Relaxed surfaces of Ca4CN4 (Pnma)

Miller indices refer to the conventional cell with roughly a = 11.4 Å, b = 3.6 Å, c = 13.9 Å. A slab's termination, or an adsorbate's site, needn't be the most stable one. Unless it was free, the lattice is the bulk crystal's, which may come from another functional.

A (001) slab (4 C, 16 Ca and 16 N atoms), relaxed in r2SCAN with the first 18 atoms held:
36
Lattice="3.5555 0 0 0 11.4135 0 0 0 28.5725" pbc="T T F"
N 0.889 3.05 11.411
Ca 0.889 10.041 11.379
C 0.889 4.113 12.034
Ca 2.667 7.117 12.426
N 2.667 11.411 12.441
N 0.889 5.185 12.649
Ca 0.889 1.294 13.203
N 0.889 8.369 13.381
Ca 2.667 9.813 14.141
Ca 2.667 4.106 14.431
N 0.889 2.663 15.192
Ca 0.889 7.001 15.369
N 0.889 10.892 15.923
Ca 2.667 1.41 16.147
N 2.667 5.704 16.132
C 0.889 9.82 16.538
Ca 0.889 4.335 17.193
N 0.889 8.757 17.162
Ca 0.889 1.915 7.565
N 2.667 3.049 8.429
Ca 2.667 10.22 8.502
N 0.889 0.059 9.077
Ca 0.889 4.522 9.21
N 2.667 6.216 9.583
C 2.667 7.408 9.829
N 2.667 8.592 10.208
Ca 2.667 1.529 10.29
Ca 2.667 7.236 18.282
N 2.667 2.885 18.364
C 2.667 1.701 18.743
N 2.667 0.509 18.99
Ca 0.889 10.229 19.362
N 0.889 5.766 19.496
Ca 2.667 4.513 20.071
N 2.667 8.756 20.144
Ca 0.889 7.621 21.007

A (001) slab (4 C, 16 Ca and 16 N atoms), relaxed in r2SCAN with the first 18 atoms held:
36
Lattice="3.5555 0 0 0 11.4135 0 0 0 28.5725" pbc="T T F"
Ca 0.889 1.915 6.315
N 2.667 3.049 7.179
Ca 2.667 10.22 7.252
N 0.889 0.059 7.827
Ca 0.889 4.522 7.96
N 2.667 6.216 8.333
C 2.667 7.408 8.579
Ca 2.667 1.529 9.04
N 2.667 8.592 8.958
Ca 0.889 10.041 10.129
N 0.889 3.05 10.161
C 0.889 4.113 10.784
Ca 2.667 7.117 11.176
N 2.667 11.411 11.191
N 0.889 5.185 11.399
Ca 0.889 1.294 11.953
N 0.889 8.369 12.131
Ca 2.667 9.813 12.891
Ca 2.667 4.119 13.2
N 0.889 2.69 13.979
Ca 0.889 7.033 14.112
N 0.889 10.91 14.535
Ca 2.667 1.388 14.927
N 2.667 5.758 14.918
C 0.889 9.874 15.208
Ca 0.889 4.364 15.932
N 0.889 8.837 15.873
Ca 2.667 7.292 17.021
N 2.667 2.97 17.179
C 2.667 1.764 17.46
N 2.667 0.55 17.579
Ca 0.889 10.291 18.051
N 0.889 5.869 18.261
Ca 2.667 4.622 18.841
N 2.667 8.85 18.864
Ca 0.889 7.728 19.749

A (001) slab with CO added as an adsorbate (9 C, 32 Ca, 32 N and 1 O atoms), relaxed in r2SCAN with the first 36 atoms held:
74
Lattice="7.1109 0 0 0 11.4135 0 0 0 28.5725" pbc="T T F"
Ca 0.889 1.915 6.315
Ca 4.444 1.915 6.315
N 2.667 3.049 7.179
N 6.222 3.049 7.179
Ca 2.667 10.22 7.252
Ca 6.222 10.22 7.252
N 0.889 0.059 7.827
N 4.444 0.059 7.827
Ca 0.889 4.522 7.96
Ca 4.444 4.522 7.96
N 2.667 6.216 8.333
N 6.222 6.216 8.333
C 2.667 7.408 8.579
C 6.222 7.408 8.579
Ca 2.667 1.529 9.04
Ca 6.222 1.529 9.04
N 2.667 8.592 8.958
N 6.222 8.592 8.958
Ca 0.889 10.041 10.129
Ca 4.444 10.041 10.129
N 0.889 3.05 10.161
N 4.444 3.05 10.161
C 0.889 4.113 10.784
C 4.444 4.113 10.784
Ca 2.667 7.117 11.176
Ca 6.222 7.117 11.176
N 2.667 11.411 11.191
N 6.222 11.411 11.191
N 0.889 5.185 11.399
N 4.444 5.185 11.399
Ca 0.889 1.294 11.953
Ca 4.444 1.294 11.953
N 0.889 8.369 12.131
N 4.444 8.369 12.131
Ca 2.667 9.813 12.891
Ca 6.222 9.813 12.891
Ca 2.668 4.123 13.205
Ca 6.223 4.126 13.201
N 0.891 2.695 13.987
N 4.445 2.695 13.987
Ca 0.885 7.041 14.114
Ca 4.451 7.042 14.115
N 0.883 10.899 14.534
N 4.451 10.9 14.533
Ca 2.668 1.362 14.905
Ca 6.223 1.381 14.907
N 2.669 5.774 14.941
N 6.224 5.764 14.92
C 0.895 9.87 15.218
C 4.441 9.873 15.22
Ca 0.893 4.368 15.935
Ca 4.444 4.368 15.935
N 0.902 8.843 15.898
N 4.436 8.844 15.898
Ca 2.67 7.234 16.981
Ca 6.225 7.328 17.048
N 6.225 3.03 17.183
N 2.669 3.014 17.256
N 2.666 0.567 17.425
C 2.667 1.789 17.423
C 6.224 1.826 17.438
N 6.223 0.608 17.528
Ca 0.825 10.405 18.05
Ca 4.509 10.412 18.068
N 0.898 5.924 18.305
N 4.441 5.924 18.304
N 2.666 8.925 18.719
Ca 2.67 4.664 18.916
Ca 6.225 4.659 18.857
N 6.226 8.9 18.875
Ca 0.851 7.713 19.837
Ca 4.497 7.708 19.838
C 2.683 9.536 19.888
O 2.676 8.773 20.986

A (001) slab (4 C, 16 Ca and 16 N atoms), relaxed in RPBE with the first 18 atoms held:
36
Lattice="3.6122 0 0 0 11.5611 0 0 0 28.9747" pbc="T T F"
N 2.709 2.648 11.46
Ca 2.709 7.159 11.506
C 2.709 1.596 12.128
N 0.903 5.76 12.565
Ca 0.903 10.114 12.614
N 2.709 0.542 12.795
Ca 2.709 4.423 13.318
N 2.709 8.854 13.589
Ca 0.903 7.372 14.314
Ca 0.903 1.592 14.661
N 2.709 3.074 15.385
Ca 2.709 10.203 15.656
N 2.709 6.323 16.179
Ca 0.903 4.334 16.361
N 0.903 11.541 16.409
C 2.709 7.377 16.847
Ca 2.709 1.378 17.469
N 2.709 8.429 17.515
Ca 2.709 3.932 7.564
N 0.903 2.753 8.396
Ca 0.903 7.052 8.599
Ca 2.709 1.219 9.134
N 2.709 5.778 9.149
N 0.903 11.039 9.444
C 0.903 9.881 9.854
Ca 0.903 4.22 10.336
N 0.903 8.722 10.346
N 0.903 2.941 18.629
Ca 0.903 10 18.639
C 0.903 4.101 19.121
N 0.903 5.259 19.531
Ca 2.709 6.999 19.841
N 2.709 11.558 19.826
Ca 0.903 1.272 20.376
N 0.903 8.533 20.579
Ca 2.709 9.713 21.41

A (001) slab with H added as an adsorbate (8 C, 32 Ca, 1 H and 32 N atoms, net moment 0.8 μB), relaxed in RPBE with the first 54 atoms held:
73
Lattice="7.2245 0 0 0 11.5611 0 0 0 28.9747" pbc="T T F"
Ca 2.709 3.932 6.314
Ca 6.321 3.932 6.314
N 0.903 2.753 7.146
N 4.515 2.753 7.146
Ca 0.903 7.052 7.349
Ca 4.515 7.052 7.349
Ca 2.709 1.219 7.884
Ca 6.321 1.219 7.884
N 2.709 5.778 7.899
N 6.321 5.778 7.899
N 0.903 11.039 8.194
N 4.515 11.039 8.194
C 0.903 9.881 8.604
C 4.515 9.881 8.604
Ca 0.903 4.22 9.086
Ca 4.515 4.22 9.086
N 0.903 8.722 9.096
N 4.515 8.722 9.096
N 2.709 2.648 10.21
N 6.321 2.648 10.21
Ca 2.709 7.159 10.256
Ca 6.321 7.159 10.256
C 2.709 1.596 10.878
C 6.321 1.596 10.878
N 0.903 5.76 11.315
N 4.515 5.76 11.315
Ca 0.903 10.114 11.364
Ca 4.515 10.114 11.364
N 2.709 0.542 11.545
N 6.321 0.542 11.545
Ca 2.709 4.423 12.068
Ca 6.321 4.423 12.068
N 2.709 8.854 12.339
N 6.321 8.854 12.339
Ca 0.903 7.372 13.064
Ca 4.515 7.372 13.064
Ca 0.903 1.592 13.411
Ca 4.515 1.592 13.411
N 2.709 3.074 14.135
N 6.321 3.074 14.135
Ca 2.709 10.203 14.406
Ca 6.321 10.203 14.406
N 2.709 6.323 14.929
N 6.321 6.323 14.929
Ca 0.903 4.334 15.111
Ca 4.515 4.334 15.111
N 0.903 11.541 15.159
N 4.515 11.541 15.159
C 2.709 7.377 15.597
C 6.321 7.377 15.597
Ca 2.709 1.378 16.219
Ca 6.321 1.378 16.219
N 2.709 8.429 16.265
N 6.321 8.429 16.265
Ca 4.515 10.049 17.334
N 4.515 2.905 17.426
N 0.903 2.975 17.44
Ca 0.903 10.094 17.362
C 4.515 4.091 17.828
C 0.903 4.15 17.891
N 4.514 5.285 18.13
N 0.902 5.327 18.258
Ca 2.792 7.002 18.473
Ca 6.238 7.002 18.473
N 2.69 11.508 18.514
N 6.341 11.507 18.514
Ca 4.515 1.218 19.17
Ca 0.903 1.25 19.178
N 4.515 8.529 19.284
N 0.903 8.495 19.438
H 0.904 7.825 20.238
Ca 2.794 9.799 20.162
Ca 6.237 9.798 20.162

A (001) slab with H added as an adsorbate (8 C, 32 Ca, 1 H and 32 N atoms), relaxed in r2SCAN with the first 36 atoms held:
73
Lattice="7.1109 0 0 0 11.4135 0 0 0 28.5725" pbc="T T F"
Ca 0.889 1.915 6.315
Ca 4.444 1.915 6.315
N 2.667 3.049 7.179
N 6.222 3.049 7.179
Ca 2.667 10.22 7.252
Ca 6.222 10.22 7.252
N 0.889 0.059 7.827
N 4.444 0.059 7.827
Ca 0.889 4.522 7.96
Ca 4.444 4.522 7.96
N 2.667 6.216 8.333
N 6.222 6.216 8.333
C 2.667 7.408 8.579
C 6.222 7.408 8.579
Ca 2.667 1.529 9.04
Ca 6.222 1.529 9.04
N 2.667 8.592 8.958
N 6.222 8.592 8.958
Ca 0.889 10.041 10.129
Ca 4.444 10.041 10.129
N 0.889 3.05 10.161
N 4.444 3.05 10.161
C 0.889 4.113 10.784
C 4.444 4.113 10.784
Ca 2.667 7.117 11.176
Ca 6.222 7.117 11.176
N 2.667 11.411 11.191
N 6.222 11.411 11.191
N 0.889 5.185 11.399
N 4.444 5.185 11.399
Ca 0.889 1.294 11.953
Ca 4.444 1.294 11.953
N 0.889 8.369 12.131
N 4.444 8.369 12.131
Ca 2.667 9.813 12.891
Ca 6.222 9.813 12.891
Ca 2.667 4.109 13.203
Ca 6.222 4.109 13.195
N 0.892 2.683 13.999
N 4.442 2.682 13.998
Ca 0.891 7.012 14.092
Ca 4.443 7.011 14.09
N 0.893 10.89 14.563
N 4.439 10.888 14.568
Ca 2.667 1.39 14.945
Ca 6.222 1.375 14.914
N 6.223 5.746 14.908
N 2.667 5.753 14.942
C 0.906 9.847 15.22
C 4.426 9.844 15.223
Ca 0.889 4.348 15.944
Ca 4.445 4.347 15.944
N 0.914 8.81 15.891
N 4.419 8.805 15.89
Ca 2.668 7.202 16.988
Ca 6.222 7.228 16.975
N 2.667 2.909 17.216
N 6.222 2.964 17.216
C 6.221 1.754 17.45
N 6.221 0.533 17.517
C 2.666 1.708 17.512
N 2.664 0.493 17.659
Ca 0.811 10.275 17.975
Ca 4.52 10.273 17.974
N 0.902 5.882 18.214
N 4.435 5.879 18.214
N 6.222 8.829 18.842
Ca 2.668 4.61 18.886
Ca 6.224 4.631 18.88
N 2.669 8.867 18.965
H 2.669 9.579 19.719
Ca 0.819 7.621 19.757
Ca 4.518 7.616 19.757

A (001) slab with H added as an adsorbate (8 C, 32 Ca, 1 H and 32 N atoms), relaxed in r2SCAN with the first 36 atoms held:
73
Lattice="7.1109 0 0 0 11.4135 0 0 0 28.5725" pbc="T T F"
Ca 0.889 1.915 6.315
Ca 4.444 1.915 6.315
N 2.667 3.049 7.179
N 6.222 3.049 7.179
Ca 2.667 10.22 7.252
Ca 6.222 10.22 7.252
N 0.889 0.059 7.827
N 4.444 0.059 7.827
Ca 0.889 4.522 7.96
Ca 4.444 4.522 7.96
N 2.667 6.216 8.333
N 6.222 6.216 8.333
C 2.667 7.408 8.579
C 6.222 7.408 8.579
Ca 2.667 1.529 9.04
Ca 6.222 1.529 9.04
N 2.667 8.592 8.958
N 6.222 8.592 8.958
Ca 0.889 10.041 10.129
Ca 4.444 10.041 10.129
N 0.889 3.05 10.161
N 4.444 3.05 10.161
C 0.889 4.113 10.784
C 4.444 4.113 10.784
Ca 2.667 7.117 11.176
Ca 6.222 7.117 11.176
N 2.667 11.411 11.191
N 6.222 11.411 11.191
N 0.889 5.185 11.399
N 4.444 5.185 11.399
Ca 0.889 1.294 11.953
Ca 4.444 1.294 11.953
N 0.889 8.369 12.131
N 4.444 8.369 12.131
Ca 2.667 9.813 12.891
Ca 6.222 9.813 12.891
Ca 2.669 4.123 13.198
Ca 6.22 4.123 13.198
N 0.889 2.698 14
N 4.444 2.695 13.984
Ca 0.889 7.028 14.107
Ca 4.444 7.035 14.113
N 0.889 10.904 14.543
N 4.445 10.908 14.539
Ca 2.673 1.38 14.917
Ca 6.216 1.38 14.917
N 2.66 5.761 14.938
N 6.229 5.761 14.938
C 0.889 9.86 15.201
C 4.445 9.875 15.214
Ca 0.889 4.334 15.916
Ca 4.445 4.38 15.932
N 0.888 8.822 15.865
N 4.445 8.839 15.883
Ca 2.682 7.314 17.032
Ca 6.206 7.314 17.032
N 2.674 2.988 17.208
N 6.214 2.988 17.208
C 2.671 1.774 17.449
N 2.671 0.557 17.524
N 6.216 0.557 17.526
C 6.216 1.774 17.45
Ca 0.888 10.317 17.968
Ca 4.443 10.308 18.07
N 0.889 5.86 18.239
N 4.445 5.869 18.231
Ca 2.751 4.588 18.889
Ca 6.138 4.589 18.89
N 2.661 8.872 18.861
N 6.226 8.872 18.861
H 0.893 5.816 19.282
Ca 4.443 7.719 19.766
Ca 0.888 7.982 19.898

A (001) slab (8 C, 32 Ca and 32 N atoms), relaxed in HSE06+D4 with the first 36 atoms held:
72
Lattice="7.1109 0 0 0 11.4135 0 0 0 28.5725" pbc="T T F"
Ca 0.889 1.915 6.315
Ca 4.444 1.915 6.315
N 2.667 3.049 7.179
N 6.222 3.049 7.179
Ca 2.667 10.22 7.252
Ca 6.222 10.22 7.252
N 0.889 0.059 7.827
N 4.444 0.059 7.827
Ca 0.889 4.522 7.96
Ca 4.444 4.522 7.96
N 2.667 6.216 8.333
N 6.222 6.216 8.333
C 2.667 7.408 8.579
C 6.222 7.408 8.579
Ca 2.667 1.529 9.04
Ca 6.222 1.529 9.04
N 2.667 8.592 8.958
N 6.222 8.592 8.958
Ca 0.889 10.041 10.129
Ca 4.444 10.041 10.129
N 0.889 3.05 10.161
N 4.444 3.05 10.161
C 0.889 4.113 10.784
C 4.444 4.113 10.784
Ca 2.667 7.117 11.176
Ca 6.222 7.117 11.176
N 2.667 11.411 11.191
N 6.222 11.411 11.191
N 0.889 5.185 11.399
N 4.444 5.185 11.399
Ca 0.889 1.294 11.953
Ca 4.444 1.294 11.953
N 0.889 8.369 12.131
N 4.444 8.369 12.131
Ca 2.667 9.813 12.891
Ca 6.222 9.813 12.891
Ca 2.667 4.114 13.191
Ca 6.222 4.114 13.191
N 0.889 2.689 13.958
N 4.444 2.689 13.958
Ca 0.889 7.018 14.083
Ca 4.444 7.018 14.083
N 0.889 10.909 14.526
N 4.444 10.909 14.526
Ca 2.667 1.389 14.896
Ca 6.222 1.389 14.896
N 2.667 5.756 14.892
N 6.222 5.756 14.892
C 0.889 9.87 15.182
C 4.444 9.87 15.182
N 0.889 8.828 15.828
N 4.444 8.828 15.828
Ca 0.889 4.365 15.896
Ca 4.444 4.365 15.896
Ca 2.667 7.296 16.973
Ca 6.222 7.296 16.973
N 2.667 2.971 17.154
N 6.222 2.971 17.154
C 2.667 1.768 17.423
C 6.222 1.768 17.423
N 2.667 0.559 17.535
N 6.222 0.559 17.535
Ca 0.889 10.297 18.004
Ca 4.444 10.297 18.004
N 0.889 5.876 18.227
N 4.444 5.876 18.227
Ca 2.667 4.642 18.78
Ca 6.222 4.642 18.78
N 2.667 8.864 18.81
N 6.222 8.864 18.81
Ca 0.889 7.745 19.675
Ca 4.444 7.745 19.675

A (001) slab with H added as an adsorbate (8 C, 32 Ca, 1 H and 32 N atoms, net moment 1 μB), relaxed in HSE06+D4 with the first 36 atoms held:
73
Lattice="7.1109 0 0 0 11.4135 0 0 0 28.5725" pbc="T T F"
Ca 0.889 1.915 6.315
Ca 4.444 1.915 6.315
N 2.667 3.049 7.179
N 6.222 3.049 7.179
Ca 2.667 10.22 7.252
Ca 6.222 10.22 7.252
N 0.889 0.059 7.827
N 4.444 0.059 7.827
Ca 0.889 4.522 7.96
Ca 4.444 4.522 7.96
N 2.667 6.216 8.333
N 6.222 6.216 8.333
C 2.667 7.408 8.579
C 6.222 7.408 8.579
Ca 2.667 1.529 9.04
Ca 6.222 1.529 9.04
N 2.667 8.592 8.958
N 6.222 8.592 8.958
Ca 0.889 10.041 10.129
Ca 4.444 10.041 10.129
N 0.889 3.05 10.161
N 4.444 3.05 10.161
C 0.889 4.113 10.784
C 4.444 4.113 10.784
Ca 2.667 7.117 11.176
Ca 6.222 7.117 11.176
N 2.667 11.411 11.191
N 6.222 11.411 11.191
N 0.889 5.185 11.399
N 4.444 5.185 11.399
Ca 0.889 1.294 11.953
Ca 4.444 1.294 11.953
N 0.889 8.369 12.131
N 4.444 8.369 12.131
Ca 2.667 9.813 12.891
Ca 6.222 9.813 12.891
Ca 2.667 4.105 13.186
Ca 6.222 4.105 13.177
N 0.891 2.682 13.973
N 4.442 2.682 13.973
Ca 0.892 6.999 14.056
Ca 4.441 6.999 14.056
N 0.893 10.899 14.546
N 4.44 10.899 14.546
Ca 2.667 1.4 14.912
Ca 6.222 1.384 14.886
N 6.222 5.748 14.867
N 2.667 5.752 14.899
C 0.908 9.853 15.185
C 4.425 9.853 15.185
N 0.919 8.811 15.835
N 4.414 8.811 15.834
Ca 0.885 4.357 15.907
Ca 4.448 4.357 15.908
Ca 2.667 7.208 16.93
Ca 6.222 7.233 16.903
N 2.667 2.903 17.184
N 6.222 2.967 17.192
C 6.222 1.761 17.418
N 6.221 0.544 17.479
C 2.666 1.706 17.475
N 2.666 0.496 17.617
Ca 0.808 10.279 17.923
Ca 4.524 10.279 17.923
N 0.905 5.883 18.14
N 4.428 5.882 18.14
Ca 2.667 4.624 18.801
Ca 6.222 4.659 18.826
N 6.222 8.839 18.76
N 2.667 8.878 18.932
Ca 0.799 7.622 19.674
Ca 4.534 7.622 19.673
H 2.668 9.595 19.676

A (001) slab (4 C, 16 Ca and 16 N atoms), relaxed in r2SCAN+rVV10 with the first 14 atoms held:
36
Lattice="3.5463 0 0 0 11.3987 0 0 0 28.4658" pbc="T T F"
C 2.66 1.599 12.015
N 0.887 5.713 12.41
Ca 0.887 9.998 12.365
N 2.66 0.515 12.61
Ca 2.66 4.431 13.185
N 2.66 8.745 13.317
Ca 0.887 7.314 14.095
Ca 0.887 1.614 14.37
N 2.66 3.046 15.149
Ca 2.66 10.13 15.281
N 2.66 6.214 15.855
N 0.887 0.013 16.056
Ca 0.887 4.298 16.101
C 2.66 7.298 16.451
Ca 2.66 3.776 7.559
N 0.887 2.647 8.436
Ca 0.887 6.882 8.479
N 2.66 5.63 9.063
Ca 2.66 1.183 9.223
N 0.887 10.894 9.591
C 0.887 9.696 9.807
N 0.887 8.508 10.173
Ca 0.887 4.185 10.283
N 2.66 2.672 11.408
Ca 2.66 7.088 11.37
Ca 2.66 1.389 17.096
N 2.66 8.371 17.058
Ca 0.887 9.884 18.183
N 0.887 2.809 18.293
C 0.887 3.996 18.658
N 0.887 5.194 18.874
Ca 2.66 6.883 19.243
N 2.66 11.329 19.403
Ca 0.887 1.182 19.987
N 0.887 8.346 20.03
Ca 2.66 9.475 20.907

A (101) slab (8 C, 32 Ca and 32 N atoms), relaxed in r2SCAN+rVV10:
72
Lattice="3.5463 0 0 0 17.8378 0 0 0 34.6317" pbc="T T F"
Ca 0.887 0.3 7.459
N 2.66 16.405 7.817
N 2.66 1.759 8.139
Ca 0.887 3.27 8.555
C 2.66 16.415 9.035
N 2.66 4.27 10.1
N 2.66 16.444 10.286
Ca 2.66 1.099 10.457
C 2.66 5.418 10.589
Ca 2.66 14.058 10.563
N 2.66 6.518 11.12
Ca 0.887 8.375 11.671
N 0.887 1.299 11.924
N 0.887 13.856 11.977
Ca 0.887 3.634 12.11
N 2.66 9.953 12.087
Ca 0.887 16.624 12.155
Ca 0.887 11.413 12.261
Ca 2.66 6.259 13.584
Ca 2.66 1.327 13.661
N 2.66 3.853 13.737
Ca 2.66 14.213 13.692
N 2.66 16.507 13.859
N 0.887 7.64 14.082
Ca 2.66 9.374 14.388
N 0.887 11.318 14.877
Ca 0.887 3.929 15.301
C 0.887 12.488 15.251
Ca 0.887 16.725 15.355
N 0.887 1.388 15.601
N 0.887 13.673 15.625
Ca 0.887 7.425 16.365
N 2.66 5.345 16.625
C 0.887 1.649 16.805
N 2.66 8.961 16.96
Ca 0.887 10.481 17.271
Ca 2.66 14.641 17.361
N 0.887 16.161 17.672
C 2.66 5.635 17.826
N 0.887 1.939 18.007
Ca 2.66 17.696 18.267
N 2.66 5.896 19.03
N 2.66 11.449 19.006
Ca 2.66 3.355 19.331
Ca 2.66 8.397 19.277
C 2.66 12.634 19.381
N 2.66 13.803 19.755
Ca 0.887 15.748 20.244
N 2.66 17.482 20.549
N 0.887 8.615 20.773
N 0.887 3.431 20.895
Ca 0.887 10.909 20.939
Ca 0.887 1.025 21.048
Ca 0.887 5.957 20.971
Ca 2.66 13.709 22.371
Ca 2.66 3.65 22.521
Ca 2.66 8.498 22.477
N 0.887 15.169 22.545
N 2.66 5.985 22.708
N 2.66 11.265 22.655
Ca 2.66 16.747 22.96
N 0.887 0.766 23.512
C 0.887 1.866 24.043
Ca 0.887 11.064 24.069
Ca 0.887 6.185 24.175
N 0.887 8.678 24.345
N 0.887 3.014 24.532
C 0.887 8.707 25.597
Ca 2.66 4.014 26.076
N 0.887 5.525 26.492
N 0.887 8.717 26.815
Ca 2.66 6.984 27.172

A (102) slab (8 C, 32 Ca and 32 N atoms), relaxed in r2SCAN+rVV10 with the first 36 atoms held:
72
Lattice="3.5463 0 0 0 26.6079 0 0 0 29.3427" pbc="T T F"
Ca 2.66 1.455 11.981
Ca 0.887 11.298 12.348
N 0.887 22.701 12.316
Ca 0.887 8.106 12.447
N 2.66 9.734 12.519
Ca 0.887 4.488 12.61
N 2.66 25.768 13.102
N 2.66 19.004 13.288
Ca 0.887 20.502 13.285
N 2.66 6.256 13.388
N 2.66 12.813 13.547
Ca 0.887 17.286 13.502
C 2.66 14.049 13.596
N 2.66 15.281 13.628
Ca 2.66 23.527 13.721
N 0.887 2.282 13.812
Ca 0.887 26.467 14.427
C 2.66 6.878 14.457
C 0.887 2.888 14.885
Ca 2.66 9.908 14.915
N 2.66 7.484 15.53
Ca 0.887 12.847 15.621
N 0.887 21.094 15.714
C 0.887 22.325 15.747
Ca 2.66 19.088 15.84
N 0.887 23.562 15.796
N 0.887 3.51 15.955
Ca 2.66 15.872 16.058
N 0.887 17.37 16.055
N 0.887 10.606 16.24
Ca 2.66 5.278 16.732
N 0.887 0.032 16.824
Ca 2.66 1.66 16.896
N 2.66 13.673 17.027
Ca 2.66 25.076 16.994
Ca 0.887 8.311 17.361
C 0.887 23.447 9.033
N 0.887 22.234 9.051
N 0.887 24.696 9.147
Ca 2.66 26.38 9.128
Ca 0.887 3.036 9.789
N 0.887 11.083 9.831
Ca 2.66 6.209 10.008
Ca 2.66 9.428 10.025
C 0.887 12.299 10.053
N 0.887 7.589 10.254
N 0.887 0.828 10.391
N 0.887 13.452 10.469
Ca 2.66 22.207 10.738
Ca 2.66 18.194 10.948
Ca 2.66 15.085 10.974
N 2.66 3.899 11.065
N 0.887 16.797 11.104
Ca 0.887 25.185 11.611
Ca 2.66 11.189 17.732
N 2.66 19.577 18.238
N 0.887 5.868 18.278
Ca 0.887 18.18 18.395
Ca 0.887 21.289 18.368
Ca 0.887 14.167 18.604
N 2.66 22.922 18.874
N 2.66 8.939 18.952
N 2.66 2.177 19.089
Ca 0.887 0.338 19.318
Ca 0.887 3.557 19.334
C 2.66 24.075 19.29
N 2.66 25.291 19.511
Ca 2.66 6.73 19.553
Ca 0.887 9.994 20.215
N 2.66 11.678 20.195
C 2.66 12.928 20.31
N 2.66 14.14 20.292

A (001) slab (8 C, 32 Ca and 32 N atoms), relaxed in r2SCAN+rVV10 with the first 40 atoms held:
72
Lattice="3.5463 0 0 0 11.3987 0 0 0 42.1864" pbc="T T F"
N 2.66 8.745 13.317
Ca 0.887 7.314 14.095
Ca 0.887 1.614 14.37
N 2.66 3.046 15.149
Ca 2.66 10.13 15.281
N 2.66 6.214 15.855
N 0.887 0.013 16.056
Ca 0.887 4.298 16.101
C 2.66 7.298 16.451
Ca 2.66 1.375 17.126
N 2.66 8.371 17.058
Ca 0.887 10.024 18.2
N 0.887 3.028 18.268
C 0.887 4.1 18.875
Ca 2.66 7.1 19.225
N 2.66 11.385 19.27
N 0.887 5.185 19.471
Ca 0.887 1.269 20.045
N 0.887 8.353 20.178
Ca 2.66 9.784 20.956
Ca 2.66 4.085 21.231
N 0.887 2.653 22.009
Ca 0.887 6.968 22.141
N 0.887 10.884 22.716
N 2.66 5.686 22.917
Ca 2.66 1.401 22.961
C 0.887 9.8 23.311
N 0.887 8.727 23.918
Ca 0.887 4.325 23.986
N 2.66 2.671 25.129
Ca 2.66 7.074 25.06
C 2.66 1.599 25.736
N 0.887 5.713 26.13
Ca 0.887 9.998 26.086
N 2.66 0.515 26.331
Ca 2.66 4.431 26.905
N 2.66 8.745 27.038
Ca 0.887 7.314 27.816
Ca 0.887 1.614 28.091
N 2.66 3.046 28.869
Ca 2.66 3.725 7.564
N 0.887 2.602 8.452
Ca 0.887 6.823 8.463
N 2.66 5.579 9.063
Ca 2.66 1.158 9.256
N 0.887 10.887 9.72
C 0.887 9.673 9.839
N 0.887 8.468 10.13
Ca 0.887 4.155 10.292
N 2.66 2.614 11.431
Ca 2.66 7.069 11.364
C 2.66 1.566 12.079
N 0.887 5.681 12.386
Ca 0.887 10.042 12.356
N 2.66 0.518 12.734
Ca 2.66 4.406 13.19
Ca 2.66 10.106 28.996
N 2.66 6.218 29.452
Ca 0.887 4.343 29.83
N 0.887 11.38 29.801
C 2.66 7.265 30.108
Ca 2.66 1.37 30.823
N 2.66 8.313 30.756
Ca 0.887 9.854 31.894
N 0.887 2.769 32.057
C 0.887 3.973 32.347
N 0.887 5.187 32.467
Ca 2.66 6.858 32.93
N 2.66 11.278 33.123
Ca 0.887 1.124 33.724
N 0.887 8.302 33.735
Ca 2.66 9.424 34.623
